Relaxed crystal structures

ThAu2Pb (Fm-3m), relaxed in PBE:
{"group": "Fm-3m", "cell": {"a": 7.292}, "sites": [["Au", "8c", 0.25, 0.25, 0.25], ["Th", "4a", 0, 0, 0], ["Pb", "4b", 0.5, 0.5, 0.5]]}

ThAu2Sn (Fm-3m), relaxed in PBE:
{"group": "Fm-3m", "cell": {"a": 7.206}, "sites": [["Au", "8c", 0.25, 0.25, 0.25], ["Th", "4a", 0, 0, 0], ["Sn", "4b", 0.5, 0.5, 0.5]]}

ThAu2Bi (Fm-3m), relaxed in PBE:
{"group": "Fm-3m", "cell": {"a": 7.331}, "sites": [["Au", "8c", 0.25, 0.25, 0.25], ["Th", "4a", 0, 0, 0], ["Bi", "4b", 0.5, 0.5, 0.5]]}

PaAu2Pb (Fm-3m), relaxed in PBE:
{"group": "Fm-3m", "cell": {"a": 7.167}, "sites": [["Au", "8c", 0.25, 0.25, 0.25], ["Pa", "4a", 0, 0, 0], ["Pb", "4b", 0.5, 0.5, 0.5]]}

PdAuCd2 (Fm-3m), relaxed in PBE:
{"group": "Fm-3m", "cell": {"a": 6.652}, "sites": [["Cd", "8c", 0.25, 0.25, 0.25], ["Au", "4a", 0, 0, 0], ["Pd", "4b", 0.5, 0.5, 0.5]]}
